Relaxed structures: R-3m Ti5Al2C3(0001) on Fm-3m Au(111)

12 cells of Ti5Al2C3(0001) on 13 of Au(111), with [10-10] along [3-41]; the film is strained by −1.1% and −1.1% in the plane and +0.7% along its normal. The learned potential PET-MAD placed the film on the substrate, for up to three pairs of terminations. DFT then relaxed up to 6 Å on each side of the interface, with the rest of the substrate held and the rest of the film rigid, and the same atoms of each slab alone.

The interface (24 Al, 65 Au, 36 C and 60 Ti atoms), relaxed in r2SCAN+rVV10:
185
Lattice="-2.9074 10.0714 0 -7.2684 -7.5535 0 0 0 40.32" pbc="T T F"
Au -7.267 -5.878 7.239
Au -5.813 -3.36 7.239
Au -7.267 -0.842 7.239
Au -4.359 -0.842 7.239
Au -1.452 -0.842 7.239
Au -8.721 1.676 7.239
Au -5.813 1.676 7.239
Au -2.906 1.676 7.239
Au -7.267 4.194 7.239
Au -4.359 4.194 7.239
Au -1.452 4.194 7.239
Au -5.813 6.711 7.239
Au -2.906 6.711 7.239
Au -5.814 -5.04 9.667
Au -7.268 -2.522 9.667
Au -4.361 -2.522 9.667
Au -8.722 -0.004 9.667
Au -5.814 -0.004 9.667
Au -2.907 -0.004 9.667
Au -7.268 2.514 9.667
Au -4.361 2.514 9.667
Au -1.454 2.514 9.667
Au -5.814 5.032 9.667
Au -2.907 5.032 9.667
Au -4.361 7.549 9.667
Au -2.907 10.067 9.667
Au -7.268 -4.196 12.038
Au -4.361 -4.196 12.038
Au -8.722 -1.679 12.038
Au -5.815 -1.679 12.038
Au -2.907 -1.679 12.038
Au -7.268 0.839 12.038
Au -4.361 0.839 12.038
Au -1.454 0.839 12.038
Au -8.722 3.357 12.038
Au -5.815 3.357 12.038
Au -2.907 3.357 12.038
Au -4.361 5.875 12.038
Au -2.907 8.393 12.038
Au -5.857 1.682 14.321
Au -4.306 4.225 14.326
Au -7.297 -5.87 14.43
Au -5.765 -3.385 14.425
Au -2.93 1.63 14.426
Au -7.237 4.25 14.396
Au -1.428 4.158 14.437
Au -5.716 6.719 14.429
Au -7.234 -0.853 14.455
Au -4.309 -0.898 14.451
Au -1.409 -0.85 14.471
Au -8.694 1.748 14.462
Au -2.785 6.713 14.473
Au -4.732 2.716 16.679
Au -5.577 0.313 16.806
Au -6.36 -2.128 16.923
Au -4.55 5.266 16.92
Au -3.751 7.75 16.946
Au -7.275 -7.338 16.953
Au -6.577 -4.741 16.951
Au -3.928 -3.399 17.003
Au -2.992 -0.557 17.003
Au -8.241 0.549 16.992
Au -2.08 2.278 17.016
Au -7.333 3.475 17.044
Au -1.784 5.219 17.013
Ti -6.136 -6.125 19.215
Ti -5.429 -3.195 19.229
Ti -2.51 -2.332 19.186
Ti -7.601 -1.074 19.189
Ti -4.673 -0.256 19.214
Ti -1.762 0.604 19.189
Ti -6.855 1.843 19.16
Ti -3.928 2.712 19.195
Ti -1.035 3.552 19.184
Ti -6.145 4.804 19.17
Ti -3.233 5.673 19.225
Ti -2.505 8.592 19.216
C -5.651 3.121 20.249
C -4.923 -4.863 20.284
C -7.119 -2.748 20.293
C -4.204 -1.923 20.28
C -1.301 -1.071 20.286
C -6.382 0.179 20.273
C -3.471 1.027 20.257
C -0.567 1.867 20.284
C -8.542 2.275 20.281
C -2.742 3.972 20.265
C -4.942 6.067 20.284
C -2.018 6.91 20.288
Ti -6.625 -4.434 21.585
Ti -3.714 -3.596 21.582
Ti -5.899 -1.494 21.581
Ti -2.986 -0.654 21.583
Ti -0.08 0.185 21.584
Ti -8.069 0.605 21.579
Ti -5.168 1.445 21.57
Ti -2.257 2.285 21.58
Ti -7.339 3.535 21.573
Ti -4.446 4.382 21.573
Ti -1.535 5.223 21.584
Ti -3.72 7.324 21.584
C -6.135 -6.112 22.872
C -5.411 -3.174 22.874
C -2.505 -2.333 22.872
C -7.591 -1.073 22.874
C -4.683 -0.234 22.87
C -1.776 0.605 22.87
C -6.86 1.862 22.87
C -3.956 2.703 22.867
C -1.05 3.542 22.871
C -6.136 4.798 22.87
C -3.232 5.64 22.872
C -2.502 8.578 22.873
Ti -4.929 -4.85 23.958
Ti -7.109 -2.752 23.958
Ti -4.202 -1.913 23.958
Ti -1.294 -1.074 23.958
Ti -6.382 0.185 23.958
Ti -3.475 1.024 23.958
Ti -0.568 1.864 23.958
Ti -8.563 2.284 23.958
Ti -5.655 3.123 23.958
Ti -2.748 3.962 23.958
Ti -4.929 6.06 23.958
Ti -2.021 6.899 23.958
Al -6.625 -4.432 26.251
Al -3.718 -3.593 26.251
Al -5.899 -1.495 26.251
Al -2.991 -0.655 26.251
Al -0.084 0.184 26.251
Al -8.079 0.604 26.251
Al -5.172 1.443 26.251
Al -2.264 2.282 26.251
Al -7.352 3.541 26.251
Al -4.445 4.38 26.251
Al -1.538 5.22 26.251
Al -3.718 7.318 26.251
Ti -4.926 -4.852 28.508
Ti -7.106 -2.753 28.508
Ti -4.199 -1.914 28.508
Ti -1.291 -1.075 28.508
Ti -6.379 0.184 28.508
Ti -3.472 1.023 28.508
Ti -0.565 1.863 28.508
Ti -8.56 2.282 28.508
Ti -5.652 3.122 28.508
Ti -2.745 3.961 28.508
Ti -4.926 6.059 28.508
Ti -2.018 6.898 28.508
C -6.136 -6.111 29.66
C -5.409 -3.173 29.66
C -2.502 -2.334 29.66
C -7.59 -1.075 29.66
C -4.683 -0.236 29.66
C -1.775 0.604 29.66
C -6.863 1.863 29.66
C -3.956 2.702 29.66
C -1.048 3.541 29.66
C -6.136 4.8 29.66
C -3.229 5.639 29.66
C -2.502 8.577 29.66
Ti -6.621 -4.432 30.829
Ti -3.713 -3.592 30.829
Ti -5.894 -1.494 30.829
Ti -2.987 -0.655 30.829
Ti -0.079 0.184 30.829
Ti -8.074 0.604 30.829
Ti -5.167 1.443 30.829
Ti -2.26 2.282 30.829
Ti -7.348 3.541 30.829
Ti -4.44 4.381 30.829
Ti -1.533 5.22 30.829
Ti -3.713 7.318 30.829
Al -4.923 -4.857 33.072
Al -7.104 -2.759 33.072
Al -4.197 -1.92 33.072
Al -1.289 -1.081 33.072
Al -6.377 0.178 33.072
Al -3.47 1.018 33.072
Al -0.562 1.857 33.072
Al -8.558 2.276 33.072
Al -5.65 3.116 33.072
Al -2.743 3.955 33.072
Al -4.923 6.053 33.072
Al -2.016 6.892 33.072

The strained slab of R-3m Ti5Al2C3(0001) alone (24 Al, 36 C and 60 Ti atoms), relaxed in r2SCAN+rVV10:
120
Lattice="-2.9074 10.0714 0 -7.2684 -7.5535 0 0 0 28" pbc="T T F"
Ti -6.116 -6.119 7.086
Ti -5.389 -3.181 7.086
Ti -2.482 -2.342 7.086
Ti -7.57 -1.083 7.086
Ti -4.662 -0.244 7.086
Ti -1.755 0.595 7.086
Ti -6.843 1.854 7.086
Ti -3.936 2.694 7.087
Ti -1.028 3.533 7.086
Ti -6.116 4.792 7.086
Ti -3.209 5.631 7.086
Ti -2.482 8.569 7.086
C -4.908 -4.859 8.133
C -7.088 -2.761 8.133
C -4.181 -1.922 8.133
C -1.274 -1.082 8.133
C -6.362 0.177 8.133
C -3.454 1.016 8.133
C -0.547 1.855 8.133
C -8.542 2.275 8.134
C -5.635 3.114 8.133
C -2.727 3.953 8.133
C -4.908 6.052 8.133
C -2.001 6.891 8.134
Ti -6.603 -4.44 9.459
Ti -3.696 -3.6 9.459
Ti -5.876 -1.502 9.459
Ti -2.969 -0.663 9.459
Ti -0.062 0.176 9.459
Ti -8.057 0.596 9.459
Ti -5.15 1.435 9.459
Ti -2.242 2.275 9.459
Ti -7.33 3.534 9.459
Ti -4.423 4.373 9.459
Ti -1.515 5.212 9.459
Ti -3.696 7.31 9.459
C -6.118 -6.118 10.746
C -5.391 -3.181 10.746
C -2.483 -2.342 10.746
C -7.571 -1.083 10.746
C -4.664 -0.244 10.746
C -1.757 0.596 10.746
C -6.844 1.855 10.746
C -3.937 2.694 10.746
C -1.03 3.533 10.746
C -6.118 4.792 10.746
C -3.21 5.631 10.746
C -2.483 8.569 10.746
Ti -4.91 -4.859 11.832
Ti -7.091 -2.76 11.832
Ti -4.183 -1.921 11.832
Ti -1.276 -1.082 11.832
Ti -6.364 0.177 11.832
Ti -3.456 1.016 11.832
Ti -0.549 1.856 11.832
Ti -8.544 2.275 11.832
Ti -5.637 3.115 11.832
Ti -2.729 3.954 11.832
Ti -4.91 6.052 11.832
Ti -2.003 6.891 11.832
Al -6.607 -4.44 14.124
Al -3.699 -3.601 14.124
Al -5.88 -1.503 14.124
Al -2.973 -0.663 14.124
Al -0.065 0.176 14.124
Al -8.06 0.596 14.124
Al -5.153 1.435 14.124
Al -2.246 2.274 14.124
Al -7.334 3.533 14.124
Al -4.426 4.372 14.124
Al -1.519 5.212 14.124
Al -3.699 7.31 14.124
Ti -4.907 -4.86 16.381
Ti -7.088 -2.762 16.381
Ti -4.18 -1.922 16.381
Ti -1.273 -1.083 16.381
Ti -6.361 0.176 16.381
Ti -3.453 1.015 16.381
Ti -0.546 1.855 16.381
Ti -8.541 2.274 16.381
Ti -5.634 3.113 16.381
Ti -2.727 3.953 16.381
Ti -4.907 6.051 16.381
Ti -2 6.89 16.381
C -6.118 -6.119 17.534
C -5.391 -3.181 17.534
C -2.483 -2.342 17.534
C -7.571 -1.083 17.534
C -4.664 -0.244 17.534
C -1.757 0.596 17.534
C -6.845 1.855 17.534
C -3.937 2.694 17.534
C -1.03 3.533 17.534
C -6.118 4.792 17.534
C -3.21 5.631 17.534
C -2.483 8.569 17.534
Ti -6.602 -4.44 18.703
Ti -3.695 -3.601 18.703
Ti -5.875 -1.502 18.703
Ti -2.968 -0.663 18.703
Ti -0.061 0.176 18.703
Ti -8.056 0.596 18.703
Ti -5.148 1.435 18.703
Ti -2.241 2.274 18.703
Ti -7.329 3.533 18.703
Ti -4.422 4.372 18.703
Ti -1.514 5.212 18.703
Ti -3.695 7.31 18.703
Al -4.905 -4.865 20.945
Al -7.085 -2.767 20.945
Al -4.178 -1.928 20.945
Al -1.271 -1.089 20.945
Al -6.359 0.17 20.945
Al -3.451 1.009 20.945
Al -0.544 1.849 20.945
Al -8.539 2.268 20.945
Al -5.632 3.108 20.945
Al -2.724 3.947 20.945
Al -4.905 6.045 20.945
Al -1.998 6.884 20.945

The interface (24 Al, 65 Au, 36 C and 60 Ti atoms), relaxed in r2SCAN+rVV10:
185
Lattice="-2.9074 10.0714 0 -7.2684 -7.5535 0 0 0 40.32" pbc="T T F"
Au -7.267 -5.878 7.316
Au -5.813 -3.36 7.316
Au -7.267 -0.842 7.316
Au -4.359 -0.842 7.316
Au -1.452 -0.842 7.316
Au -8.721 1.676 7.316
Au -5.813 1.676 7.316
Au -2.906 1.676 7.316
Au -7.267 4.194 7.316
Au -4.359 4.194 7.316
Au -1.452 4.194 7.316
Au -5.813 6.711 7.316
Au -2.906 6.711 7.316
Au -5.814 -5.04 9.744
Au -7.268 -2.522 9.744
Au -4.361 -2.522 9.744
Au -8.722 -0.004 9.744
Au -5.814 -0.004 9.744
Au -2.907 -0.004 9.744
Au -7.268 2.514 9.744
Au -4.361 2.514 9.744
Au -1.454 2.514 9.744
Au -5.814 5.032 9.744
Au -2.907 5.032 9.744
Au -4.361 7.549 9.744
Au -2.907 10.067 9.744
Au -7.268 -4.196 12.115
Au -4.361 -4.196 12.115
Au -8.722 -1.679 12.115
Au -5.815 -1.679 12.115
Au -2.907 -1.679 12.115
Au -7.268 0.839 12.115
Au -4.361 0.839 12.115
Au -1.454 0.839 12.115
Au -8.722 3.357 12.115
Au -5.815 3.357 12.115
Au -2.907 3.357 12.115
Au -4.361 5.875 12.115
Au -2.907 8.393 12.115
Au -7.224 -5.843 14.43
Au -5.781 1.623 14.438
Au -8.709 1.664 14.416
Au -2.942 6.709 14.446
Au -7.274 -0.886 14.522
Au -1.458 -0.807 14.52
Au -2.926 1.649 14.464
Au -7.208 4.195 14.509
Au -4.345 4.221 14.469
Au -1.387 4.181 14.467
Au -5.78 6.743 14.55
Au -5.754 -3.386 14.56
Au -4.377 -0.862 14.552
Au -6.968 -7.217 16.814
Au -9.092 0.066 16.815
Au -7.115 2.185 16.788
Au -1.581 2.301 16.826
Au -2.627 5.014 16.839
Au -4.456 2.762 16.858
Au -4.342 -2.487 16.998
Au -5.089 -5.237 17.13
Au -7.145 -3.145 17.087
Au -6.367 -0.439 17.143
Au -3.513 0.231 17.07
Au -5.272 5.497 17.076
Au -4.451 8.317 17.151
Al -6.904 -5.1 18.97
Al -5.281 1.05 18.969
Al -3.669 6.648 18.959
Al -5.952 -2.073 19.121
Al -3.154 -1.28 19.125
Al -8.11 0.111 19.119
Al -2.473 1.719 19.102
Al -7.579 3.014 19.11
Al -4.504 3.889 19.107
Al -1.626 4.567 19.107
Al -6.767 5.967 19.123
Al -3.086 9.57 19.124
Ti -7.22 -3.327 21.342
Ti -6.483 -0.379 21.343
Ti -3.603 0.446 21.339
Ti -0.695 1.285 21.328
Ti -8.681 1.713 21.345
Ti -5.779 2.561 21.328
Ti -2.868 3.391 21.34
Ti -7.97 4.663 21.34
Ti -5.048 5.502 21.341
Ti -2.13 6.328 21.33
Ti -4.325 8.406 21.343
Ti -4.322 -2.484 21.355
C -5.538 -3.744 22.442
C -7.706 -1.643 22.426
C -4.806 -0.802 22.443
C -1.901 0.026 22.425
C -6.982 1.298 22.429
C -4.083 2.133 22.424
C -1.172 2.968 22.426
C -9.173 3.393 22.427
C -6.264 4.236 22.424
C -3.349 5.073 22.426
C -5.532 7.166 22.444
C -2.623 8.002 22.429
Ti -6.748 -5.003 23.722
Ti -6.017 -2.063 23.725
Ti -3.11 -1.225 23.725
Ti -8.195 0.034 23.721
Ti -5.29 0.877 23.722
Ti -2.384 1.711 23.719
Ti -7.472 2.975 23.72
Ti -4.565 3.813 23.719
Ti -1.655 4.65 23.72
Ti -6.745 5.908 23.725
Ti -3.834 6.746 23.723
Ti -3.112 9.684 23.72
C -7.228 -3.323 25.016
C -4.321 -2.484 25.016
C -6.502 -0.386 25.016
C -3.594 0.454 25.016
C -0.687 1.293 25.016
C -8.682 1.713 25.016
C -5.775 2.552 25.016
C -2.867 3.391 25.016
C -7.955 4.65 25.016
C -5.048 5.489 25.016
C -2.141 6.329 25.016
C -4.321 8.427 25.016
Ti -5.533 -3.742 26.11
Ti -7.714 -1.644 26.11
Ti -4.806 -0.804 26.11
Ti -1.899 0.035 26.11
Ti -6.987 1.294 26.11
Ti -4.079 2.133 26.11
Ti -1.172 2.972 26.11
Ti -9.167 3.392 26.11
Ti -6.26 4.231 26.11
Ti -3.353 5.07 26.11
Ti -5.533 7.169 26.11
Ti -2.626 8.008 26.11
Al -6.743 -5 28.402
Al -6.016 -2.063 28.402
Al -3.109 -1.223 28.402
Al -8.197 0.036 28.402
Al -5.29 0.875 28.402
Al -2.382 1.714 28.402
Al -7.47 2.973 28.402
Al -4.563 3.812 28.402
Al -1.655 4.652 28.402
Al -6.743 5.911 28.402
Al -3.836 6.75 28.402
Al -3.109 9.687 28.402
Ti -5.533 -3.746 30.668
Ti -7.714 -1.648 30.668
Ti -4.806 -0.808 30.668
Ti -1.899 0.031 30.668
Ti -6.987 1.29 30.668
Ti -4.08 2.129 30.668
Ti -1.172 2.968 30.668
Ti -9.167 3.388 30.668
Ti -6.26 4.227 30.668
Ti -3.353 5.067 30.668
Ti -5.533 7.165 30.668
Ti -2.626 8.004 30.668
C -7.23 -3.327 31.821
C -4.322 -2.488 31.821
C -6.503 -0.39 31.821
C -3.595 0.449 31.821
C -0.688 1.289 31.821
C -8.683 1.708 31.821
C -5.776 2.548 31.821
C -2.869 3.387 31.821
C -7.956 4.646 31.821
C -5.049 5.485 31.821
C -2.142 6.324 31.821
C -4.322 8.423 31.821
Ti -6.746 -5.008 32.987
Ti -6.019 -2.07 32.987
Ti -3.111 -1.231 32.987
Ti -8.199 0.028 32.987
Ti -5.292 0.867 32.987
Ti -2.385 1.706 32.987
Ti -7.472 2.965 32.987
Ti -4.565 3.805 32.987
Ti -1.658 4.644 32.987
Ti -6.746 5.903 32.987
Ti -3.838 6.742 32.987
Ti -3.111 9.68 32.987

The strained slab of R-3m Ti5Al2C3(0001) alone (24 Al, 36 C and 60 Ti atoms), relaxed in r2SCAN+rVV10:
120
Lattice="-2.9074 10.0714 0 -7.2684 -7.5535 0 0 0 28" pbc="T T F"
Al -6.737 -4.997 7.05
Al -8.19 0.039 7.05
Al -2.375 1.718 7.05
Al -4.556 3.816 7.05
Al -3.829 6.753 7.05
Al -3.102 9.691 7.05
Al -6.009 -2.059 7.05
Al -3.102 -1.22 7.05
Al -5.283 0.879 7.05
Al -7.463 2.976 7.05
Al -1.649 4.655 7.05
Al -6.737 5.914 7.05
Ti -7.225 -3.317 9.304
Ti -4.318 -2.478 9.305
Ti -6.498 -0.379 9.305
Ti -3.591 0.46 9.304
Ti -0.683 1.299 9.305
Ti -8.679 1.719 9.304
Ti -5.771 2.558 9.305
Ti -2.864 3.397 9.304
Ti -7.952 4.656 9.305
Ti -5.044 5.495 9.304
Ti -2.137 6.335 9.305
Ti -4.318 8.433 9.305
C -5.526 -3.737 10.402
C -7.707 -1.639 10.402
C -4.799 -0.8 10.402
C -1.892 0.039 10.402
C -6.98 1.298 10.402
C -4.072 2.138 10.402
C -1.165 2.977 10.402
C -9.16 3.397 10.402
C -6.253 4.236 10.402
C -3.346 5.075 10.402
C -5.526 7.173 10.402
C -2.619 8.013 10.402
Ti -6.738 -4.996 11.689
Ti -6.011 -2.059 11.689
Ti -3.104 -1.22 11.689
Ti -8.192 0.039 11.689
Ti -5.284 0.879 11.689
Ti -2.377 1.718 11.689
Ti -7.465 2.977 11.689
Ti -4.557 3.816 11.689
Ti -1.65 4.655 11.689
Ti -6.738 5.914 11.689
Ti -3.83 6.754 11.689
Ti -3.104 9.691 11.689
C -7.223 -3.318 12.985
C -4.315 -2.478 12.985
C -6.496 -0.38 12.985
C -3.589 0.459 12.985
C -0.681 1.299 12.985
C -8.677 1.718 12.985
C -5.769 2.557 12.985
C -2.862 3.397 12.985
C -7.95 4.656 12.985
C -5.042 5.495 12.985
C -2.135 6.334 12.985
C -4.316 8.432 12.985
Ti -5.527 -3.736 14.079
Ti -7.708 -1.638 14.079
Ti -4.801 -0.799 14.079
Ti -1.893 0.04 14.079
Ti -6.981 1.299 14.079
Ti -4.074 2.139 14.079
Ti -1.166 2.978 14.079
Ti -9.162 3.397 14.079
Ti -6.254 4.237 14.079
Ti -3.347 5.076 14.079
Ti -5.527 7.174 14.079
Ti -2.62 8.013 14.079
Al -6.738 -4.995 16.372
Al -6.011 -2.057 16.372
Al -3.103 -1.218 16.372
Al -8.191 0.041 16.372
Al -5.284 0.88 16.372
Al -2.377 1.72 16.372
Al -7.464 2.979 16.372
Al -4.557 3.818 16.372
Al -1.65 4.657 16.372
Al -6.738 5.916 16.372
Al -3.83 6.755 16.372
Al -3.103 9.693 16.372
Ti -5.528 -3.74 18.637
Ti -7.708 -1.642 18.637
Ti -4.801 -0.803 18.637
Ti -1.893 0.036 18.637
Ti -6.981 1.295 18.637
Ti -4.074 2.135 18.637
Ti -1.166 2.974 18.637
Ti -9.162 3.394 18.637
Ti -6.254 4.233 18.637
Ti -3.347 5.072 18.637
Ti -5.528 7.17 18.637
Ti -2.62 8.01 18.637
C -7.224 -3.322 19.791
C -4.317 -2.483 19.791
C -6.497 -0.384 19.791
C -3.59 0.455 19.791
C -0.682 1.294 19.791
C -8.678 1.714 19.791
C -5.77 2.553 19.791
C -2.863 3.392 19.791
C -7.951 4.651 19.791
C -5.043 5.491 19.791
C -2.136 6.33 19.791
C -4.317 8.428 19.791
Ti -6.74 -5.002 20.957
Ti -6.013 -2.065 20.957
Ti -3.106 -1.225 20.957
Ti -8.194 0.033 20.957
Ti -5.286 0.873 20.957
Ti -2.379 1.712 20.957
Ti -7.467 2.971 20.957
Ti -4.56 3.81 20.957
Ti -1.652 4.649 20.957
Ti -6.74 5.908 20.957
Ti -3.833 6.748 20.957
Ti -3.106 9.685 20.957

The interface (24 Al, 65 Au, 36 C and 60 Ti atoms), relaxed in r2SCAN+rVV10:
185
Lattice="-2.9074 10.0714 0 -7.2684 -7.5535 0 0 0 40.32" pbc="T T F"
Au -7.267 -5.878 7.33
Au -5.813 -3.36 7.33
Au -7.267 -0.842 7.33
Au -4.359 -0.842 7.33
Au -1.452 -0.842 7.33
Au -8.721 1.676 7.33
Au -5.813 1.676 7.33
Au -2.906 1.676 7.33
Au -7.267 4.194 7.33
Au -4.359 4.194 7.33
Au -1.452 4.194 7.33
Au -5.813 6.711 7.33
Au -2.906 6.711 7.33
Au -5.814 -5.04 9.758
Au -7.268 -2.522 9.758
Au -4.361 -2.522 9.758
Au -8.722 -0.004 9.758
Au -5.814 -0.004 9.758
Au -2.907 -0.004 9.758
Au -7.268 2.514 9.758
Au -4.361 2.514 9.758
Au -1.454 2.514 9.758
Au -5.814 5.032 9.758
Au -2.907 5.032 9.758
Au -4.361 7.549 9.758
Au -2.907 10.067 9.758
Au -7.268 -4.196 12.129
Au -4.361 -4.196 12.129
Au -8.722 -1.679 12.129
Au -5.815 -1.679 12.129
Au -2.907 -1.679 12.129
Au -7.268 0.839 12.129
Au -4.361 0.839 12.129
Au -1.454 0.839 12.129
Au -8.722 3.357 12.129
Au -5.815 3.357 12.129
Au -2.907 3.357 12.129
Au -4.361 5.875 12.129
Au -2.907 8.393 12.129
Au -7.312 -5.881 14.447
Au -5.808 -3.372 14.429
Au -7.233 -0.809 14.447
Au -4.311 -0.836 14.529
Au -1.452 -0.814 14.477
Au -8.669 1.658 14.485
Au -7.287 4.15 14.536
Au -1.468 4.226 14.533
Au -5.792 6.656 14.456
Au -2.937 6.681 14.477
Au -5.77 1.65 14.578
Au -2.885 1.71 14.575
Au -4.388 4.172 14.564
Au -6.253 -4.963 16.829
Au -4.229 -2.835 16.802
Au -7.001 -2.203 16.822
Au -8.886 -0.241 16.847
Au -9.955 2.502 16.839
Au -4.477 7.81 16.867
Au -4.41 2.551 17.017
Au -5.158 -0.196 17.137
Au -2.427 0.46 17.099
Au -7.217 1.896 17.096
Au -3.592 5.267 17.09
Au -1.615 3.287 17.162
Au -6.448 4.598 17.168
Al -6.979 -0.057 18.98
Al -0.844 1.618 18.975
Al -5.364 6.094 18.98
Al -5.284 -4.924 19.134
Al -7.529 -3.017 19.133
Al -4.758 -2.019 19.116
Al -1.679 -1.145 19.119
Al -3.939 0.932 19.136
Al -8.973 2.056 19.115
Al -6.028 2.962 19.135
Al -3.227 3.755 19.139
Al -2.558 6.763 19.109
Ti -6.574 -6.257 21.326
Ti -5.858 -3.32 21.343
Ti -2.957 -2.47 21.324
Ti -8.048 -1.23 21.323
Ti -5.148 -0.366 21.337
Ti -2.224 0.473 21.34
Ti -7.301 1.713 21.341
Ti -1.502 3.372 21.343
Ti -6.564 4.659 21.343
Ti -3.688 5.484 21.336
Ti -2.951 8.431 21.338
Ti -4.404 2.555 21.359
C -7.07 -4.582 22.494
C -4.162 -3.734 22.492
C -6.352 -1.639 22.49
C -3.444 -0.794 22.487
C -0.528 0.041 22.489
C -8.527 0.455 22.488
C -5.624 1.296 22.511
C -2.71 2.134 22.514
C -7.791 3.397 22.491
C -4.891 4.238 22.512
C -1.988 5.066 22.488
C -4.169 7.174 22.487
Ti -5.37 -4.999 23.643
Ti -7.557 -2.902 23.642
Ti -4.649 -2.056 23.641
Ti -1.742 -1.219 23.64
Ti -6.835 0.033 23.646
Ti -1.006 1.713 23.649
Ti -9.006 2.136 23.641
Ti -5.374 5.921 23.647
Ti -2.469 6.749 23.64
Ti -3.921 0.873 23.653
Ti -6.102 2.977 23.653
Ti -3.191 3.816 23.654
Al -6.583 -6.258 25.923
Al -5.856 -3.32 25.923
Al -2.949 -2.481 25.923
Al -8.037 -1.222 25.923
Al -5.129 -0.383 25.923
Al -2.222 0.457 25.923
Al -7.31 1.716 25.923
Al -4.402 2.555 25.923
Al -1.495 3.394 25.923
Al -6.583 4.653 25.923
Al -3.675 5.492 25.923
Al -2.949 8.43 25.923
Ti -5.371 -4.997 28.215
Ti -7.552 -2.898 28.215
Ti -4.644 -2.059 28.215
Ti -1.737 -1.22 28.215
Ti -6.825 0.039 28.215
Ti -3.918 0.878 28.215
Ti -1.01 1.718 28.215
Ti -9.005 2.137 28.215
Ti -6.098 2.976 28.215
Ti -3.191 3.816 28.215
Ti -5.371 5.914 28.215
Ti -2.464 6.753 28.215
C -7.067 -4.578 29.304
C -4.16 -3.739 29.304
C -6.341 -1.641 29.304
C -3.433 -0.801 29.304
C -0.526 0.038 29.304
C -8.521 0.458 29.304
C -5.614 1.297 29.304
C -2.707 2.136 29.304
C -7.794 3.395 29.304
C -4.887 4.234 29.304
C -1.98 5.074 29.304
C -4.16 7.172 29.304
Ti -6.584 -6.255 30.594
Ti -5.857 -3.317 30.594
Ti -2.95 -2.478 30.594
Ti -8.037 -1.219 30.594
Ti -5.13 -0.379 30.594
Ti -2.223 0.46 30.594
Ti -7.311 1.719 30.594
Ti -4.403 2.558 30.594
Ti -1.496 3.397 30.594
Ti -6.584 4.656 30.594
Ti -3.676 5.495 30.594
Ti -2.95 8.433 30.594
C -5.371 -4.996 31.915
C -7.552 -2.898 31.915
C -4.645 -2.059 31.915
C -1.737 -1.219 31.915
C -6.825 0.04 31.915
C -3.918 0.879 31.915
C -1.01 1.718 31.915
C -9.006 2.138 31.915
C -6.098 2.977 31.915
C -3.191 3.816 31.915
C -5.371 5.915 31.915
C -2.464 6.754 31.915
Ti -7.068 -4.575 32.99
Ti -4.161 -3.736 32.99
Ti -6.341 -1.637 32.99
Ti -3.434 -0.798 32.99
Ti -0.526 0.041 32.99
Ti -8.522 0.461 32.99
Ti -5.614 1.3 32.99
Ti -2.707 2.139 32.99
Ti -7.795 3.398 32.99
Ti -4.887 4.238 32.99
Ti -1.98 5.077 32.99
Ti -4.161 7.175 32.99
